Relaxed structures from a DFT study of Ni on Si's site at the Si core of the basal 90° Shockley partial in SiC (P63mc)

They can include metastable forms and reference structures, such as a clean host or a free molecule. Learned potentials proposed many of the starting structures, and made any amorphous part.

The defect in the dipole's cell (C448NiSi447, charge -2), relaxed in r2SCAN:
896
Lattice="19.5527 -20.1928 -1.5565 17.7566 20.1928 1.5522 0 0 12.3107" pbc="T T T"
C 8.892 -5.502 -0.064
Si 24.669 -2.04 -0.065
C 17.568 -17.971 -0.002
Si 19.357 -17.346 -0.001
C 19.447 -15.453 -0.005
Si 15.929 -14.802 -0.002
Si 21.235 -14.826 -0.009
C 15.968 -12.91 -0.006
C 21.28 -12.924 -0.013
Si 14.203 -12.279 -0.007
Si 19.507 -12.29 -0.011
Si 24.851 -12.31 -0.021
C 14.205 -10.403 -0.011
C 19.521 -10.399 -0.013
C 24.867 -10.401 -0.018
Si 12.43 -9.791 -0.013
Si 17.743 -9.768 -0.012
Si 23.087 -9.751 -0.016
Si 28.434 -9.764 -0.018
C 12.415 -7.915 -0.019
C 17.725 -7.875 -0.014
C 23.085 -7.841 -0.016
C 28.448 -7.84 -0.012
Si 8.885 -7.353 -0.036
Si 14.175 -7.284 -0.014
Si 19.497 -7.238 -0.015
Si 24.871 -7.183 -0.017
Si 30.243 -7.223 -0.01
C 14.135 -5.406 -0.012
C 19.445 -5.351 -0.016
C 24.853 -5.274 -0.019
C 30.281 -5.322 -0.004
Si 10.648 -4.888 -0.021
Si 5.409 -4.812 -0.021
Si 15.882 -4.749 -0.012
Si 21.215 -4.698 -0.022
Si 32.094 -4.71 0
Si 26.644 -4.575 0.005
C 10.655 -3.056 -0.012
C 5.49 -2.925 -0.018
C 15.779 -2.858 -0.008
C 21.098 -2.809 -0.03
C 32.197 -2.812 0.007
C 26.634 -2.614 0.034
Si 13.996 -2.256 -0.002
Si 3.788 -2.239 0.014
Si 19.283 -2.194 -0.019
Si 30.417 -2.151 0.008
C 13.786 -0.368 0.021
C 19.06 -0.311 -0.017
C 30.695 -0.262 0.012
C 36 -0.308 0.007
C 4.05 -0.346 0.076
Si 5.928 0.242 0.125
Si 11.994 0.226 0.067
Si 27.24 0.553 0.278
Si 9.407 0.202 1.2
Si 25.105 0.524 1.29
C 8.072 -3.026 1.361
C 8.965 2.093 1.412
C 20.222 -17.983 1.542
Si 22.03 -17.364 1.541
C 22.113 -15.468 1.532
C 16.801 -15.437 1.536
Si 23.913 -14.852 1.522
Si 18.576 -14.812 1.533
C 13.324 -12.884 1.533
C 18.62 -12.916 1.529
C 23.95 -12.942 1.52
Si 16.853 -12.285 1.53
Si 22.175 -12.295 1.525
C 11.55 -10.409 1.527
C 16.86 -10.401 1.527
C 22.192 -10.396 1.523
C 27.54 -10.413 1.52
Si 9.773 -9.806 1.523
Si 15.085 -9.779 1.528
Si 20.41 -9.761 1.526
Si 25.761 -9.752 1.52
C 9.767 -7.939 1.51
C 15.067 -7.894 1.524
C 20.397 -7.862 1.524
C 25.767 -7.833 1.522
Si 11.533 -7.325 1.525
Si 16.829 -7.257 1.525
Si 22.176 -7.218 1.521
Si 27.551 -7.18 1.525
C 6.257 -5.454 1.516
C 11.512 -5.463 1.527
C 16.779 -5.372 1.526
C 22.132 -5.328 1.518
C 27.564 -5.26 1.533
Si 8.031 -4.877 1.456
Si 13.247 -4.788 1.526
Si 18.537 -4.724 1.522
Si 23.911 -4.656 1.512
Si 29.389 -4.66 1.537
C 2.888 -2.871 1.545
C 13.171 -2.897 1.537
C 18.42 -2.833 1.521
C 23.809 -2.775 1.493
C 29.468 -2.767 1.549
Si 6.372 -2.358 1.527
Si 11.4 -2.313 1.523
Si 16.621 -2.217 1.532
Si 21.971 -2.16 1.501
Si 33.129 -2.184 1.549
C 16.394 -0.332 1.548
C 21.704 -0.283 1.499
C 33.37 -0.292 1.538
Si 19.913 0.328 1.521
Si 35.157 0.329 1.546
C 14.383 2.175 1.544
C 19.727 2.222 1.531
C 24.916 2.377 1.528
Si 5.175 2.795 1.546
Si 10.753 2.754 1.513
Si 16.159 2.818 1.538
Si 21.48 2.862 1.519
C 5.243 4.695 1.536
C 10.686 4.656 1.528
C 16.068 4.71 1.537
C 21.393 4.755 1.539
Si 7.052 5.306 1.508
Si 12.47 5.311 1.536
Si 17.842 5.351 1.535
Si 23.144 5.414 1.545
C 7.075 7.226 1.525
C 12.443 7.221 1.538
C 17.797 7.249 1.539
C 23.113 7.297 1.549
C 28.424 7.326 1.545
Si 10.654 7.849 1.536
Si 16.015 7.865 1.54
Si 21.341 7.889 1.542
Si 26.648 7.918 1.547
C 10.659 9.765 1.541
C 16.008 9.761 1.543
C 21.327 9.77 1.541
C 26.645 9.783 1.539
Si 14.231 10.396 1.543
Si 19.558 10.396 1.542
Si 24.868 10.385 1.538
C 14.254 12.301 1.548
C 19.572 12.288 1.545
C 24.867 12.255 1.535
Si 16.041 12.925 1.548
Si 21.347 12.899 1.542
C 21.39 14.782 1.545
Si 27.672 -2.061 1.594
C 11.156 -0.423 1.589
C 1.337 -0.319 1.56
Si 3.144 0.301 1.573
Si 14.577 0.282 1.576
Si 29.929 0.381 1.574
C 3.345 2.192 1.555
C 30.079 2.283 1.576
Si 31.843 2.885 1.561
Si 26.652 2.994 1.591
C 31.916 4.775 1.554
C 26.657 4.858 1.573
Si 28.417 5.456 1.552
C 16.098 14.819 1.554
Si 17.892 15.447 1.553
C 18.005 17.344 1.561
Si 16.254 17.989 1.562
C 28.16 -0.215 1.748
C 6.742 -0.522 1.76
C 8.276 -0.527 2.471
Si 8.81 -2.358 2.905
C 24.427 -0.225 2.948
Si 8.885 -7.339 3.045
C 8.881 -5.478 3.019
Si 10.621 -4.832 3.047
C 21.095 -2.812 3.045
Si 24.689 -2.104 3.007
Si 22.571 0.359 3.013
Si 7.938 2.717 2.971
C 7.95 4.639 3.025
C 17.564 -17.969 3.081
Si 19.353 -17.345 3.079
C 19.445 -15.452 3.073
Si 15.94 -14.787 3.075
Si 21.233 -14.825 3.069
C 15.974 -12.901 3.071
C 21.279 -12.923 3.065
Si 14.204 -12.281 3.072
Si 19.507 -12.29 3.068
Si 24.852 -12.312 3.056
C 14.207 -10.406 3.068
C 19.52 -10.398 3.066
C 24.867 -10.402 3.059
Si 12.432 -9.797 3.065
Si 17.742 -9.768 3.067
Si 23.085 -9.754 3.062
Si 28.433 -9.76 3.06
C 12.421 -7.926 3.059
C 17.724 -7.876 3.065
C 23.081 -7.846 3.061
C 28.444 -7.833 3.068
Si 14.177 -7.285 3.062
Si 19.496 -7.239 3.063
Si 24.864 -7.193 3.059
Si 30.237 -7.21 3.076
C 14.138 -5.407 3.061
C 19.444 -5.352 3.061
C 24.841 -5.291 3.054
C 30.268 -5.297 3.089
Si 5.41 -4.818 3.066
Si 15.882 -4.747 3.065
Si 21.213 -4.7 3.054
Si 32.089 -4.703 3.081
Si 26.628 -4.611 3.062
C 5.495 -2.939 3.074
C 10.577 -2.936 3.053
C 15.776 -2.854 3.07
C 32.188 -2.81 3.093
C 26.581 -2.686 3.058
Si 3.783 -2.248 3.084
Si 13.987 -2.249 3.08
Si 19.28 -2.196 3.057
Si 30.413 -2.115 3.09
C 13.702 -0.368 3.134
C 3.966 -0.35 3.116
C 19.049 -0.314 3.055
C 30.82 -0.254 3.069
C 35.997 -0.306 3.098
Si 5.761 0.239 3.149
Si 0.495 0.318 3.107
Si 17.256 0.308 3.074
Si 32.556 0.354 3.085
C 6.062 2.13 3.069
C 11.662 2.117 3.083
C 17.071 2.203 3.074
C 22.354 2.25 3.065
C 32.704 2.25 3.095
C 27.519 2.39 3.146
Si 13.456 2.778 3.085
Si 18.831 2.84 3.067
Si 24.077 2.919 3.075
Si 34.473 2.865 3.09
Si 29.265 2.996 3.104
C 13.377 4.677 3.077
C 18.739 4.73 3.074
C 24.027 4.803 3.09
C 29.295 4.853 3.09
Si 9.757 5.276 3.063
Si 15.16 5.33 3.077
Si 20.502 5.372 3.074
Si 25.776 5.449 3.1
Si 31.061 5.432 3.09
C 9.756 7.203 3.073
C 15.122 7.234 3.079
C 20.46 7.265 3.078
C 25.766 7.321 3.09
Si 7.976 7.861 3.068
Si 13.335 7.854 3.079
Si 18.684 7.875 3.078
Si 23.991 7.909 3.083
Si 29.306 7.917 3.085
C 13.334 9.759 3.083
C 18.672 9.765 3.081
C 23.983 9.778 3.079
Si 11.555 10.41 3.083
Si 16.9 10.395 3.082
Si 22.211 10.392 3.079
C 11.575 12.327 3.09
C 16.92 12.294 3.086
C 22.217 12.274 3.08
Si 13.37 12.941 3.089
Si 18.7 12.916 3.086
Si 23.992 12.869 3.073
C 13.422 14.837 3.096
C 18.754 14.807 3.09
Si 20.539 15.427 3.087
Si 15.226 15.46 3.095
C 15.339 17.357 3.103
Si 18.908 17.977 3.102
Si 11.825 0.217 3.183
Si 27.863 0.575 3.43
Si 8.338 0.212 4.293
C 8.058 -3.006 4.495
Si 29.944 0.54 4.511
C 8.793 2.079 4.502
C 20.217 -17.982 4.619
Si 22.025 -17.362 4.617
C 22.111 -15.467 4.607
C 16.795 -15.441 4.615
Si 23.912 -14.851 4.598
Si 18.572 -14.815 4.613
C 13.32 -12.892 4.611
C 18.619 -12.918 4.608
C 23.95 -12.941 4.596
Si 16.852 -12.286 4.61
Si 22.174 -12.296 4.602
C 11.55 -10.41 4.604
C 16.86 -10.401 4.607
C 22.191 -10.398 4.602
C 27.539 -10.414 4.596
Si 9.774 -9.808 4.598
Si 15.084 -9.778 4.606
Si 20.409 -9.761 4.604
Si 25.761 -9.754 4.598
C 9.768 -7.942 4.583
C 15.066 -7.893 4.603
C 20.396 -7.862 4.602
C 25.765 -7.836 4.599
Si 11.532 -7.323 4.588
Si 16.829 -7.257 4.604
Si 22.175 -7.219 4.6
Si 27.546 -7.176 4.607
C 6.258 -5.46 4.598
C 11.511 -5.458 4.58
C 16.778 -5.372 4.603
C 22.132 -5.327 4.596
C 27.539 -5.248 4.616
Si 8.023 -4.868 4.555
Si 13.253 -4.799 4.6
Si 18.537 -4.724 4.601
Si 23.913 -4.663 4.589
Si 29.339 -4.605 4.612
C 2.89 -2.865 4.626
C 13.185 -2.919 4.608
C 18.421 -2.833 4.6
C 23.817 -2.767 4.569
C 29.339 -2.637 4.616
Si 11.419 -2.365 4.623
Si 6.377 -2.299 4.61
Si 16.623 -2.218 4.608
Si 21.962 -2.167 4.581
Si 33.122 -2.179 4.626
C 16.409 -0.332 4.614
C 21.695 -0.29 4.551
C 33.348 -0.287 4.645
Si 14.602 0.284 4.634
Si 19.902 0.326 4.583
Si 35.142 0.333 4.64
Si 25.102 0.387 4.553
C 3.359 2.187 4.64
C 14.399 2.177 4.618
C 19.72 2.22 4.604
C 24.95 2.291 4.616
C 30.131 2.392 4.638
Si 10.684 2.681 4.596
Si 5.194 2.781 4.63
Si 16.167 2.82 4.614
Si 21.467 2.862 4.602
Si 31.877 2.931 4.634
C 10.653 4.615 4.608
C 5.25 4.685 4.616
C 16.072 4.711 4.614
C 21.39 4.753 4.611
C 26.653 4.846 4.644
C 31.934 4.806 4.628
Si 7.059 5.292 4.587
Si 12.453 5.291 4.613
Si 17.844 5.352 4.614
Si 23.14 5.414 4.617
Si 28.416 5.447 4.636
C 7.077 7.218 4.603
C 12.435 7.21 4.616
C 17.799 7.25 4.617
C 23.112 7.295 4.619
C 28.423 7.319 4.626
Si 10.652 7.85 4.613
Si 16.016 7.865 4.617
Si 21.339 7.889 4.617
Si 26.647 7.917 4.625
C 10.657 9.766 4.618
C 16.008 9.761 4.62
C 21.327 9.77 4.618
C 26.644 9.78 4.615
Si 14.232 10.398 4.621
Si 19.558 10.395 4.62
Si 24.869 10.388 4.616
C 14.255 12.303 4.627
C 19.572 12.287 4.623
C 24.869 12.26 4.611
Si 16.042 12.926 4.627
Si 21.347 12.898 4.621
C 16.099 14.82 4.633
C 21.389 14.78 4.624
Si 17.892 15.449 4.632
C 18.006 17.347 4.641
Si 16.253 17.991 4.643
Si 27.369 -2.058 4.66
C 6.592 -0.403 4.69
C 1.35 -0.318 4.655
Si 3.171 0.297 4.675
Si 26.655 2.982 4.665
C 11.026 -0.536 4.833
C 26.877 -0.232 4.764
C 9.484 -0.556 5.511
Si 8.977 -2.387 5.969
C 24.223 -0.263 6.042
Si 21.232 -14.827 6.148
C 15.965 -12.912 6.147
C 21.279 -12.925 6.143
Si 14.2 -12.283 6.149
Si 19.506 -12.292 6.146
Si 24.85 -12.311 6.134
C 14.204 -10.405 6.144
C 19.52 -10.4 6.143
C 24.866 -10.402 6.138
Si 12.429 -9.792 6.142
Si 17.742 -9.769 6.145
Si 23.084 -9.755 6.14
Si 28.433 -9.762 6.137
C 12.415 -7.916 6.135
C 17.724 -7.876 6.143
C 23.079 -7.849 6.139
C 28.444 -7.835 6.142
Si 8.886 -7.353 6.119
Si 14.175 -7.284 6.142
Si 19.496 -7.24 6.142
Si 24.863 -7.198 6.137
Si 30.235 -7.209 6.138
C 8.892 -5.503 6.091
C 14.135 -5.406 6.143
C 19.444 -5.352 6.14
C 24.836 -5.297 6.135
C 30.262 -5.294 6.138
Si 10.648 -4.888 6.134
Si 5.409 -4.812 6.135
Si 15.882 -4.749 6.143
Si 21.214 -4.701 6.137
Si 32.078 -4.692 6.149
C 10.655 -3.056 6.144
C 5.49 -2.925 6.138
C 15.78 -2.858 6.148
C 21.098 -2.809 6.129
Si 19.282 -2.196 6.138
Si 24.634 -2.111 6.149
Si 30.361 -2.107 6.146
C 19.059 -0.312 6.138
C 30.601 -0.216 6.139
Si 22.491 0.349 6.108
C 11.689 2.118 6.139
C 22.339 2.248 6.135
Si 7.949 2.721 6.09
Si 13.469 2.79 6.149
Si 24.06 2.934 6.144
C 7.954 4.642 6.125
C 24.021 4.812 6.148
Si 9.757 5.279 6.142
Si 7.976 7.861 6.144
C 17.554 -17.972 6.16
Si 19.349 -17.348 6.158
C 19.443 -15.455 6.152
Si 15.923 -14.805 6.152
Si 26.619 -4.615 6.177
C 32.158 -2.789 6.151
C 26.56 -2.69 6.23
Si 13.996 -2.256 6.153
Si 3.789 -2.239 6.17
C 13.787 -0.368 6.177
C 4.051 -0.346 6.232
C 35.988 -0.306 6.177
Si 11.995 0.226 6.223
Si 0.481 0.32 6.183
Si 17.251 0.308 6.156
Si 32.453 0.365 6.16
C 6.094 2.139 6.186
C 17.07 2.202 6.155
C 32.681 2.25 6.175
C 27.494 2.369 6.212
Si 18.833 2.837 6.15
Si 29.246 2.944 6.186
Si 34.46 2.86 6.173
C 13.382 4.684 6.152
C 18.74 4.728 6.152
C 29.284 4.821 6.176
Si 15.163 5.334 6.152
Si 20.504 5.368 6.155
Si 31.052 5.419 6.169
Si 25.773 5.452 6.175
C 9.757 7.205 6.15
C 15.123 7.236 6.155
C 20.462 7.263 6.156
C 25.765 7.322 6.164
Si 13.335 7.854 6.154
Si 18.685 7.874 6.156
Si 23.99 7.907 6.158
Si 29.306 7.916 6.165
C 13.334 9.759 6.158
C 18.672 9.764 6.159
C 23.983 9.777 6.154
Si 11.556 10.41 6.158
Si 16.9 10.395 6.16
Si 22.211 10.391 6.157
C 11.577 12.325 6.163
C 16.921 12.294 6.165
C 22.218 12.273 6.158
Si 13.37 12.943 6.167
Si 18.701 12.917 6.163
Si 23.993 12.866 6.153
C 13.42 14.841 6.174
C 18.755 14.808 6.168
Si 20.539 15.43 6.166
Si 15.224 15.462 6.172
C 15.334 17.36 6.18
Si 18.91 17.978 6.183
Si 5.928 0.242 6.28
Si 27.125 0.55 6.47
Si 9.407 0.202 7.356
C 8.073 -3.027 7.517
Si 25.04 0.525 7.537
Si 8.031 -4.877 7.612
C 8.966 2.093 7.567
C 20.218 -17.984 7.697
Si 22.028 -17.365 7.697
C 22.111 -15.47 7.688
C 16.788 -15.445 7.692
Si 23.913 -14.853 7.678
Si 18.567 -14.817 7.69
C 13.324 -12.893 7.689
C 18.616 -12.92 7.685
C 23.95 -12.942 7.676
Si 16.848 -12.291 7.686
Si 22.174 -12.296 7.681
C 11.551 -10.408 7.681
C 16.858 -10.405 7.684
C 22.191 -10.398 7.68
C 27.54 -10.414 7.675
Si 9.773 -9.808 7.678
Si 15.084 -9.78 7.683
Si 20.409 -9.763 7.682
Si 25.761 -9.754 7.677
C 9.767 -7.94 7.665
C 15.066 -7.896 7.679
C 20.394 -7.866 7.68
C 25.766 -7.836 7.678
Si 11.533 -7.326 7.68
Si 16.829 -7.257 7.681
Si 22.173 -7.224 7.679
Si 27.55 -7.185 7.686
C 6.258 -5.454 7.671
C 11.513 -5.464 7.682
C 16.779 -5.372 7.682
C 22.126 -5.338 7.677
C 27.56 -5.27 7.696
Si 13.247 -4.788 7.681
Si 18.537 -4.724 7.679
Si 23.904 -4.675 7.672
Si 29.38 -4.658 7.691
C 2.887 -2.871 7.7
C 13.171 -2.897 7.692
C 18.42 -2.833 7.678
C 23.794 -2.808 7.668
C 29.445 -2.759 7.699
Si 6.373 -2.359 7.682
Si 11.4 -2.313 7.678
Si 16.621 -2.217 7.688
Si 21.968 -2.167 7.677
Si 33.104 -2.18 7.696
C 11.157 -0.423 7.744
C 1.337 -0.319 7.717
C 16.396 -0.332 7.705
C 21.694 -0.288 7.667
C 33.299 -0.286 7.706
Si 3.144 0.301 7.729
Si 14.578 0.282 7.732
Si 19.909 0.326 7.682
Si 35.119 0.331 7.709
Si 29.821 0.395 7.743
C 3.345 2.192 7.712
C 14.384 2.175 7.7
C 19.727 2.221 7.687
C 30.057 2.28 7.727
C 24.891 2.392 7.689
Si 5.175 2.795 7.702
Si 10.753 2.754 7.668
Si 16.16 2.817 7.694
Si 21.482 2.857 7.692
Si 31.824 2.88 7.715
Si 26.632 3.017 7.743
C 5.243 4.695 7.692
C 10.686 4.656 7.684
C 16.068 4.71 7.692
C 21.395 4.751 7.692
C 31.909 4.77 7.708
C 26.651 4.871 7.719
Si 7.052 5.306 7.663
Si 12.47 5.311 7.691
Si 17.842 5.351 7.692
Si 23.146 5.409 7.7
Si 28.417 5.449 7.716
C 7.075 7.226 7.68
C 12.443 7.221 7.693
C 17.798 7.249 7.694
C 23.115 7.294 7.695
C 28.426 7.321 7.705
Si 10.654 7.849 7.691
Si 16.015 7.865 7.695
Si 21.342 7.888 7.695
Si 26.648 7.915 7.704
C 10.658 9.765 7.695
C 16.008 9.761 7.698
C 21.328 9.769 7.696
C 26.645 9.781 7.692
Si 14.231 10.397 7.698
Si 19.559 10.395 7.698
Si 24.868 10.384 7.694
C 14.254 12.302 7.703
C 19.573 12.287 7.701
C 24.868 12.254 7.69
Si 16.041 12.926 7.704
Si 21.348 12.899 7.698
C 16.098 14.821 7.709
C 21.39 14.782 7.7
Si 17.891 15.448 7.709
C 18.002 17.346 7.718
Si 16.249 17.991 7.719
Si 27.639 -2.079 7.75
C 6.743 -0.523 7.916
C 28.053 -0.22 7.868
C 8.277 -0.527 8.627
C 24.353 -0.317 9.026
Si 8.81 -2.358 9.06
Si 7.938 2.717 9.127
C 17.555 -17.973 9.233
Si 19.348 -17.347 9.233
C 19.441 -15.454 9.228
Si 15.922 -14.807 9.231
Si 21.231 -14.826 9.224
C 15.966 -12.915 9.227
C 21.277 -12.924 9.221
Si 14.202 -12.284 9.227
Si 19.505 -12.292 9.223
Si 24.853 -12.312 9.212
C 14.206 -10.408 9.223
C 19.519 -10.401 9.221
C 24.868 -10.403 9.216
Si 12.432 -9.797 9.22
Si 17.741 -9.77 9.222
Si 23.087 -9.753 9.218
Si 28.433 -9.763 9.216
C 12.421 -7.926 9.214
C 17.723 -7.877 9.22
C 23.084 -7.845 9.217
C 28.446 -7.839 9.224
Si 8.885 -7.34 9.2
Si 14.177 -7.285 9.217
Si 19.495 -7.24 9.219
Si 24.869 -7.189 9.217
Si 30.24 -7.221 9.224
C 8.881 -5.478 9.174
C 14.138 -5.407 9.216
C 19.442 -5.353 9.218
C 24.851 -5.285 9.214
C 30.276 -5.319 9.23
Si 5.41 -4.818 9.221
Si 10.621 -4.832 9.203
Si 15.881 -4.747 9.22
Si 21.213 -4.702 9.215
Si 32.089 -4.707 9.231
Si 26.646 -4.596 9.236
C 5.495 -2.939 9.229
C 10.577 -2.937 9.209
C 15.776 -2.854 9.225
C 21.091 -2.815 9.21
C 32.185 -2.809 9.24
Si 3.783 -2.249 9.239
Si 13.987 -2.249 9.235
Si 19.281 -2.196 9.217
Si 24.707 -2.087 9.203
Si 30.403 -2.146 9.248
C 19.051 -0.314 9.216
C 35.987 -0.307 9.245
Si 17.259 0.309 9.232
Si 22.599 0.348 9.202
C 6.063 2.129 9.224
C 11.662 2.117 9.238
C 17.073 2.203 9.23
C 22.36 2.245 9.227
Si 13.457 2.778 9.24
Si 18.835 2.839 9.226
Si 34.448 2.856 9.25
C 7.951 4.639 9.18
C 13.377 4.677 9.232
C 18.741 4.73 9.229
C 24.021 4.825 9.24
Si 9.757 5.276 9.218
Si 15.16 5.33 9.233
Si 20.506 5.371 9.231
Si 31.051 5.417 9.247
C 9.756 7.203 9.228
C 15.122 7.234 9.234
C 20.462 7.265 9.233
C 25.767 7.325 9.245
Si 7.976 7.861 9.222
Si 13.335 7.854 9.234
Si 18.686 7.875 9.233
Si 23.992 7.906 9.237
Si 29.31 7.918 9.242
C 13.334 9.759 9.237
C 18.672 9.765 9.236
C 23.983 9.777 9.233
Si 11.555 10.411 9.233
Si 16.9 10.395 9.237
Si 22.212 10.391 9.235
C 11.574 12.329 9.235
C 16.92 12.295 9.241
C 22.217 12.274 9.236
Si 13.368 12.945 9.239
Si 18.7 12.917 9.241
Si 23.992 12.868 9.229
C 13.415 14.844 9.242
C 18.754 14.807 9.245
Si 20.539 15.427 9.242
Si 15.22 15.464 9.246
C 26.635 -2.657 9.26
C 3.969 -0.351 9.27
C 13.702 -0.368 9.29
C 30.657 -0.257 9.279
Si 5.762 0.239 9.304
Si 11.825 0.217 9.339
Si 0.489 0.317 9.258
Si 32.462 0.349 9.261
C 32.666 2.238 9.255
C 27.497 2.419 9.274
Si 24.087 2.931 9.27
Si 29.233 2.953 9.262
C 29.293 4.828 9.252
Si 25.776 5.452 9.266
C 15.323 17.364 9.252
Si 18.908 17.977 9.256
Si 27.172 0.588 9.413
Si 8.338 0.212 10.449
Ni 25.228 0.458 10.543
C 9.768 -7.942 10.739
Si 11.531 -7.324 10.744
C 11.511 -5.458 10.735
Si 8.023 -4.868 10.711
Si 23.917 -4.654 10.748
C 8.058 -3.006 10.65
C 23.817 -2.777 10.728
Si 21.976 -2.161 10.74
C 21.695 -0.291 10.717
Si 19.913 0.327 10.744
C 8.793 2.079 10.657
Si 7.059 5.292 10.742
C 20.219 -17.982 10.769
Si 22.026 -17.362 10.77
C 22.112 -15.467 10.761
C 16.792 -15.444 10.77
Si 23.912 -14.851 10.753
Si 18.57 -14.816 10.767
C 13.323 -12.893 10.768
C 18.617 -12.919 10.763
C 23.95 -12.941 10.751
Si 16.849 -12.29 10.764
Si 22.175 -12.295 10.757
C 11.552 -10.407 10.761
C 16.858 -10.404 10.761
C 22.192 -10.396 10.757
C 27.54 -10.415 10.752
Si 9.774 -9.808 10.753
Si 15.084 -9.778 10.76
Si 20.41 -9.761 10.758
Si 25.762 -9.752 10.755
C 15.065 -7.893 10.758
C 20.398 -7.862 10.757
C 25.768 -7.833 10.756
Si 16.829 -7.257 10.758
Si 22.178 -7.217 10.755
Si 27.55 -7.178 10.764
C 6.258 -5.46 10.753
C 16.778 -5.372 10.759
C 22.136 -5.328 10.753
C 27.56 -5.254 10.775
Si 13.253 -4.799 10.755
Si 18.536 -4.724 10.757
Si 29.381 -4.656 10.771
C 2.89 -2.865 10.78
C 13.185 -2.919 10.763
C 18.419 -2.834 10.756
C 29.444 -2.755 10.783
Si 11.419 -2.366 10.778
Si 6.377 -2.3 10.765
Si 16.623 -2.218 10.764
Si 33.125 -2.187 10.778
Si 27.622 -2.045 10.817
C 6.592 -0.403 10.845
C 1.352 -0.319 10.804
C 16.409 -0.332 10.77
C 33.337 -0.294 10.783
Si 3.172 0.296 10.827
Si 14.603 0.284 10.79
Si 35.135 0.328 10.784
Si 29.799 0.401 10.827
C 3.359 2.186 10.794
C 14.399 2.178 10.773
C 19.724 2.222 10.762
C 30.048 2.282 10.806
C 24.955 2.42 10.793
Si 10.684 2.681 10.752
Si 5.195 2.78 10.785
Si 16.168 2.82 10.769
Si 21.479 2.859 10.761
Si 31.819 2.878 10.794
Si 26.638 2.996 10.826
C 10.653 4.615 10.763
C 5.25 4.685 10.771
C 16.073 4.711 10.769
C 21.392 4.755 10.768
C 31.908 4.769 10.787
C 26.675 4.875 10.803
Si 12.453 5.291 10.768
Si 17.845 5.353 10.769
Si 23.144 5.419 10.777
Si 28.424 5.453 10.792
C 7.078 7.218 10.758
C 12.435 7.21 10.771
C 17.799 7.25 10.772
C 23.112 7.301 10.776
C 28.433 7.327 10.782
Si 10.652 7.85 10.767
Si 16.016 7.866 10.772
Si 21.341 7.89 10.773
Si 26.652 7.914 10.782
C 10.659 9.765 10.771
C 16.008 9.761 10.775
C 21.326 9.771 10.773
C 26.645 9.78 10.771
Si 14.231 10.398 10.775
Si 19.558 10.395 10.775
Si 24.869 10.385 10.771
C 14.253 12.304 10.778
C 19.571 12.287 10.778
C 24.869 12.259 10.767
Si 16.041 12.927 10.78
Si 21.347 12.898 10.776
C 16.097 14.822 10.784
C 21.389 14.78 10.778
Si 17.891 15.449 10.785
C 18.001 17.348 10.793
Si 16.247 17.99 10.794
C 11.026 -0.536 10.989
C 27.963 -0.179 10.957
C 9.483 -0.556 11.666
Si 8.976 -2.387 12.124
C 24.249 -0.26 12.2
Si 22.549 0.353 12.24
Si 7.95 2.721 12.245
Si 0.487 0.319 12.331
Si 17.253 0.308 12.311
Si 32.496 0.347 12.322
C 6.094 2.139 12.341
C 11.688 2.118 12.294
C 17.07 2.202 12.31
C 32.677 2.238 12.328
C 22.351 2.255 12.295
Si 13.468 2.79 12.304
Si 18.834 2.837 12.303
Si 34.457 2.857 12.325
Si 24.08 2.951 12.283
C 7.954 4.642 12.28
C 13.382 4.684 12.307
C 18.741 4.729 12.308
C 24.016 4.835 12.322
C 29.293 4.824 12.333
Si 9.758 5.279 12.298
Si 15.163 5.334 12.307
Si 20.506 5.37 12.308
Si 25.777 5.45 12.33
Si 31.051 5.417 12.327
C 9.758 7.205 12.305
C 15.124 7.236 12.31
C 20.462 7.265 12.312
C 25.768 7.324 12.324
Si 7.976 7.861 12.3
Si 13.336 7.853 12.309
Si 18.685 7.875 12.312
Si 23.992 7.905 12.317
Si 29.31 7.92 12.318
C 13.335 9.758 12.312
C 18.672 9.765 12.314
C 23.983 9.777 12.311
Si 11.557 10.406 12.312
Si 16.899 10.395 12.315
Si 22.211 10.391 12.312
C 11.579 12.319 12.317
C 16.919 12.295 12.318
C 22.217 12.273 12.313
Si 13.371 12.939 12.32
Si 18.7 12.917 12.318
Si 23.992 12.866 12.308
C 13.423 14.837 12.325
C 18.754 14.808 12.322
Si 20.539 15.429 12.32
Si 15.226 15.46 12.326
C 15.336 17.358 12.333
Si 18.91 17.978 12.336
C 27.504 2.396 12.386
Si 29.239 2.946 12.352
